Relaxed structures: amorphous Fe65B29Mo6

A learned potential made each cell by melting and quenching, and DFT then relaxed it at 0 K.

A cell of the glass, with its volume free (B28Fe63Mo6), relaxed in r2SCAN:
97
Lattice="9.9573 0 0 0 9.9573 0 0 0 9.9573" pbc="T T T"
Fe 8.514 4.196 0.014
Fe 0.408 6.093 0.074
B 3.156 1.135 0.312
Fe 9.665 1.948 0.432
B 4.034 3.738 0.641
Fe 4.306 5.817 0.717
Fe 7.569 9.914 0.745
Fe 4.516 9.715 0.855
Fe 2.173 2.734 1.021
Fe 1.531 0.177 1.07
Fe 5.329 2.128 1.107
Fe 2.443 7.792 1.07
Fe 2.147 5.079 1.308
Fe 6.532 7.63 1.327
Fe 9.763 8.451 1.388
Fe 6.19 4.519 1.65
Fe 8.349 6.091 1.645
B 4.454 7.721 1.714
Fe 7.605 2.193 1.854
Fe 0.008 4.054 2.071
B 0.788 1.879 2.264
B 5.219 6.216 2.544
Fe 9.26 0.531 2.575
Fe 3.566 1.335 2.57
Fe 3.908 4.005 2.648
Fe 6.062 0.142 2.655
B 1.706 8.629 2.807
Mo 0.609 6.648 2.908
Fe 3.234 6.597 3.012
B 5.44 7.927 3.171
Fe 8.019 8.608 3.27
Fe 7.715 3.948 3.44
B 1.955 4.967 3.402
Fe 3.696 9.075 3.372
Fe 1.822 3.011 3.541
Fe 6.94 6.581 3.632
B 0.167 8.737 3.618
Fe 5.63 2.512 3.687
B 8.852 5.613 3.716
Fe 1.525 0.57 3.859
Fe 9.499 2.416 4.023
Fe 5.525 4.86 4.333
B 4.978 0.568 4.37
Fe 7.425 0.99 4.477
B 2.162 6.12 4.695
Fe 3.258 4.368 4.977
Fe 1.715 8.079 4.975
Fe 5.986 8.725 5.02
Fe 3.388 1.826 5.072
Fe 4.146 6.99 5.065
Fe 9.172 7.325 5.078
Fe 9.625 -0.001 5.21
Fe 0.474 5.053 5.161
Fe 7.759 5.321 5.447
B 7.92 8.954 5.443
B 6.131 6.625 5.638
B 5.046 3.306 5.68
Fe 7.184 3.001 5.882
Fe 3.866 9.418 5.897
B 8.992 1.973 5.967
Fe 1.117 2.642 6
Fe 5.459 1.33 6.316
B 9.136 3.814 6.27
Fe 1.705 0.05 6.498
Fe 5.33 5.105 6.82
Fe 2.697 5.749 6.792
B 9.129 5.851 6.775
Fe 7.823 0.486 6.866
B 2.663 7.964 6.872
B 0.034 1.002 7.048
Fe 3.517 3.256 7.129
Mo 7.51 7.556 7.141
B 3.423 1.104 7.168
Fe 4.746 7.476 7.266
B 5.75 3.078 7.434
Mo 0.511 7.563 7.459
Fe 7.593 4.471 7.762
Fe 0.586 4.694 7.856
Fe 9.193 2.609 7.999
Fe 5.549 9.668 8.077
B 8.817 6.04 8.508
Mo 1.688 1.888 8.574
B 4.434 5.846 8.575
B 7.64 9.494 8.59
Mo 2.818 9.399 8.697
Fe 4.454 1.861 8.844
Fe 9.729 9.906 8.85
Mo 7.073 1.896 8.931
Fe 2.536 6.799 8.885
Fe 2.764 4.349 9.058
Fe 5.472 4.097 9.181
B 6.639 8.301 9.281
Fe 6.693 6.108 9.37
Fe 8.628 7.822 9.5
Fe 4.725 7.779 9.56
B 0.949 8.27 9.573
B 0.781 3.819 9.834

A cell of the glass, with its volume free (B30Fe67Mo6), relaxed in r2SCAN:
103
Lattice="10.1593 0 0 0 10.1593 0 0 0 10.1593" pbc="T T T"
Fe 0.867 5.089 0.016
B 7.452 6.021 0.054
Fe 5.314 7.066 0.07
Fe 9.51 8.897 0.105
Fe 2.015 9.003 0.067
B 0.678 7.199 0.375
B 7.792 7.66 0.376
B 5.568 3.573 0.598
Fe 6.935 9.478 0.638
Fe 4.574 0.329 0.784
B 4.016 8.486 0.772
B 8.394 2.412 0.953
Fe 2.665 6.797 0.955
Fe 6.456 1.832 1.064
Fe 3.843 2.847 1.129
B 2.653 4.593 1.096
Fe 1.59 2.812 1.448
Fe 9.597 3.867 1.48
Fe 9.166 6.39 1.45
Fe 0.698 0.258 1.576
B 8.517 0.651 1.596
B 2.758 0.953 1.609
Mo 7.222 4.468 1.637
Fe 4.593 5.203 1.552
Fe 6.601 6.859 1.936
B 9.756 1.984 2.01
B 4.415 7.279 2.086
Fe 0.796 8.058 2.349
Fe 1.102 5.334 2.373
Mo 8.359 8.669 2.688
Fe 5.608 8.935 2.657
Mo 3.065 9.179 2.775
Fe 4.397 1.314 2.998
B 9.228 4.86 3.102
Fe 6.868 0.759 3.164
Fe 5.524 3.372 3.245
Fe 2.965 3.986 3.388
Fe 2.806 6.561 3.394
Fe 1.961 1.515 3.51
Fe 9.595 0.683 3.615
Fe 8.096 2.917 3.631
Fe 0.421 3.27 3.629
Fe 5.183 5.905 3.758
Fe 7.679 5.777 3.901
B 6.599 7.595 3.882
Fe 10.009 6.619 4.026
B 1.159 9.712 3.997
B 4.966 10.133 4.371
B 1.31 5.07 4.474
B 8.112 7.701 4.699
B 4.415 4.239 4.914
Fe 4.554 7.981 5.017
Fe 2.976 0.024 5.123
Fe 9.746 8.801 5.082
Fe 6.739 9.31 5.111
Fe 3.922 2.268 5.207
Fe 6.224 1.737 5.299
B 9.695 2.356 5.28
Fe 9.363 4.482 5.314
Fe 6.555 4.233 5.376
Fe 1.938 8.087 5.366
Fe 8.341 0.778 5.614
Fe 2.991 5.704 5.57
B 8.028 2.876 5.811
B 5.016 5.583 5.82
B 8.819 6.593 5.803
Fe 6.631 6.826 5.891
Mo 1.608 3.365 6.029
Mo 0.83 0.686 6.111
Fe 0.728 6.205 6.386
Fe 4.776 10.098 6.485
Fe 8.205 8.4 6.946
B 5.115 1.893 7.035
B 6.011 8.515 7.039
Fe 4.302 3.947 7.113
B 6.07 5.268 7.216
Fe 8.192 5.27 7.254
Fe 3.099 1.463 7.438
B 9.025 0.116 7.531
Fe 9.192 2.321 7.459
B 2.451 5.09 7.496
Mo 4.394 6.851 7.509
Fe 6.861 0.366 7.587
Fe 6.774 3.083 7.572
Fe 0.32 8.468 7.57
Fe 2.673 9.124 7.722
B 1.137 2.175 7.935
Fe 0.291 4.412 7.988
Fe 6.853 7.109 8.435
Fe 1.743 6.793 8.604
Fe 0.486 0.341 8.724
Fe 2.39 3.46 8.937
Fe 4.917 9.243 8.871
Fe 9.291 6.694 9.015
Fe 4.878 2.284 9.105
Fe 6.012 4.814 9.219
Fe 3.652 5.329 9.416
B 3.496 7.728 9.353
B 6.135 0.692 9.511
Fe 8.242 1.057 9.478
Fe 8.482 4.152 9.488
Fe 2.468 1.19 9.724
Fe 0.11 2.465 9.784

A cell of the glass, with its volume free (B28Fe63Mo6), relaxed in r2SCAN:
97
Lattice="9.9455 0 0 0 9.9455 0 0 0 9.9455" pbc="T T T"
Fe 8.005 2.616 0.405
Fe 4.913 5.095 0.412
B 9.04 0.805 0.518
Fe 7.168 8.853 0.503
Fe 2.367 3.236 0.733
Fe 1.084 5.474 0.663
Fe 4.747 2.217 0.761
Fe 4.646 7.74 0.832
B 3.577 0.324 0.855
Mo 1.397 0.542 1.26
Fe 6.812 6.402 1.259
Fe 1.312 7.796 1.304
Fe 0.119 2.648 1.466
Mo 8.813 4.928 1.737
B 5.034 9.78 1.66
Fe 6.732 1.125 1.835
Fe 6.375 3.903 1.928
Fe 3.099 6.165 1.994
Fe 8.688 7.695 2.193
B 8.187 2.814 2.426
B 5.235 5.812 2.466
B 0.521 6.388 2.516
Fe 8.917 0.483 2.62
Fe 3.505 1.404 2.704
B 1.746 2.482 2.713
Fe 3.828 3.899 2.674
Fe 3.259 8.871 2.775
Mo 6.157 8.349 2.944
B 5.324 2.447 3.003
Fe 1.454 4.565 2.988
B 7.872 4.19 3.55
Fe 0.59 8.464 3.482
Fe 7.022 6.184 3.742
Fe 5.364 0.497 3.864
Fe 1.367 0.691 3.94
Fe 9.719 3.031 3.902
B 7.346 0.133 4.108
Fe 7.167 2.284 4.136
Fe 9.344 5.858 4.134
Fe 1.938 6.658 4.113
Fe 4.37 6.616 4.224
Fe 5.611 4.329 4.256
B 3.368 0.464 4.598
B 3.075 4.915 4.556
B 4.438 8.777 4.586
Fe 8.477 8.492 4.716
Mo 2.307 2.78 4.9
Fe 9.182 0.853 5.07
Fe 4.717 2.249 5.12
Fe 2.558 8.594 5.376
B 0.575 9.241 5.416
Fe 7.83 4.353 5.578
Fe 1.077 4.844 5.633
Fe 6.221 8.543 5.598
B 7.968 6.692 5.652
Fe 0.153 7.176 5.98
Fe 6.962 0.98 6.142
B 6.231 3.243 6.168
Fe 4.148 4.217 6.302
Mo 5.89 6.211 6.266
Fe 4.397 0.236 6.449
Fe 9.663 3.009 6.404
Fe 1.819 0.776 6.535
Fe 2.95 6.275 6.47
B 3.464 2.255 6.943
B 8.779 1.355 7.125
Fe 9.659 9.533 7.243
Fe 1.744 3.244 7.55
B 6.094 9.548 7.48
Mo 8.431 5.593 7.584
Fe 1.675 8.106 7.572
Fe 7.705 8.151 7.58
Fe 4.466 7.964 7.677
Fe 5.395 2.039 7.787
B 3.086 9.52 7.806
Fe 6.1 4.5 7.92
Fe 0.958 5.719 7.926
Fe 7.758 2.919 7.984
B 4.509 5.746 7.98
B 9.678 7.496 8.061
B 1.436 0.046 8.537
Fe 7.69 0.493 8.655
Fe 3.828 3.764 8.669
Fe 0.173 1.665 8.831
Fe 3.003 1.353 8.871
Fe 6.254 6.764 8.962
B 1.944 4.46 9.127
Fe 9.693 4.03 9.197
Fe 2.984 6.308 9.257
B 1.015 7.226 9.34
Fe 5.129 9.884 9.314
B 6.373 1.641 9.607
B 6.083 3.392 9.598
Fe 2.721 8.75 9.648
Fe 9.796 9.004 9.62
B 7.377 4.746 9.682
Fe 8.818 6.704 9.81

A cell of the glass, with its volume free (B30Fe67Mo6), relaxed in r2SCAN:
103
Lattice="10.1468 0 0 0 10.1468 0 0 0 10.1468" pbc="T T T"
Fe 4.21 1.149 0.086
B 4.084 3.346 0.265
Fe 2.15 7.679 0.384
Fe 2.109 2.754 0.549
Fe 2.668 5.15 0.669
Fe 6.253 0.37 0.965
Mo 6.209 3.095 1.007
Fe 8.626 4.137 0.978
Fe 0.022 1.86 1.105
Fe 8.609 6.825 1.09
Fe 6.167 7.595 1.143
Mo 8.436 9.438 1.142
Fe 3.833 9.169 1.152
Fe 4.928 5.222 1.396
B 0.64 4.135 1.452
Fe 0.714 9.482 1.538
B 7.005 5.353 1.654
Fe 1.091 6.433 2.128
B 4.535 0.658 2.243
Fe 2.4 0.791 2.197
Fe 3.764 7.108 2.329
Fe 8.076 2.042 2.374
Fe 3.947 3.112 2.356
B 9.643 3.621 2.658
B 7.599 7.822 2.734
B 2.028 8.448 2.65
Fe 1.411 2.822 3.037
Fe 5.626 8.876 3.018
Fe 8.461 5.538 3.223
Fe 6.033 6.391 3.233
Fe 6.352 3.991 3.287
Fe 7.652 9.9 3.278
Fe 9.906 0.921 3.367
Fe 5.961 1.36 3.514
Mo 9.713 8.029 3.518
B 3.88 1.564 3.661
Fe 3.55 9.498 3.877
Fe 3.983 5.052 3.993
Fe 0.732 4.969 4.053
Fe 2.241 7.094 4.16
B 4.814 2.984 4.4
B 2.47 1.103 4.471
B 8.067 1.339 4.48
Fe 8.905 3.278 4.543
B 8.905 9.818 4.783
B 0.968 1.844 4.942
Fe 2.758 3.076 4.885
Fe 4.51 7.385 4.925
Mo 1.169 9.552 4.915
Mo 7.237 7.89 4.965
B 5.47 9.299 5.154
Fe 6.568 5.265 5.287
Fe 6.758 2.736 5.406
Fe 9.233 5.867 5.502
B 0.732 7.217 5.462
Fe 4.567 1.055 5.616
Fe 7.125 0.211 6.006
Fe 2.27 5.395 5.953
B 3.933 9.216 6.013
Fe 9.63 1.104 6.121
Fe 9.349 8.5 6.218
Fe 0.297 3.545 6.327
B 8.223 4.227 6.362
Fe 4.506 3.397 6.529
Fe 2.432 8.039 6.582
Fe 2.323 1.248 6.75
B 2.342 3.431 6.829
Fe 4.639 5.955 6.788
B 5.989 1.751 7.006
Fe 7.655 6.43 7.231
B 7.475 8.666 7.206
Fe 5.424 8.228 7.261
Fe 8.011 2.313 7.506
Fe 6.522 4.314 7.571
Mo 0.366 6.618 7.599
B 4.421 1.305 7.732
B 3.27 4.606 7.669
Fe 0.746 9.658 7.692
B 8.858 7.988 8.075
B 5.895 6.376 8.322
Fe 3.601 9.491 8.344
Fe 8.644 10.073 8.259
Fe 6.257 0.173 8.406
Fe 1.396 4.33 8.424
Fe 9.031 4.46 8.375
Fe 0.359 1.966 8.542
Fe 2.738 6.417 8.465
Fe 3.12 2.614 8.601
B 1.806 8.239 8.605
Fe 5.668 2.494 8.892
Fe 4.674 4.745 9.061
B 8.788 6.559 9.113
Fe 7.107 8.056 9.2
B 7.417 3.561 9.317
Fe 4.546 7.117 9.733
Fe 10.101 8.262 9.681
Fe 1.873 0.3 9.77
Fe 7.011 5.555 9.772
B 5.261 9.117 9.767
B 9.926 0.276 9.863
Fe 8.167 1.689 9.858
B 0.19 3.59 9.946
Fe 0.316 5.715 10.131
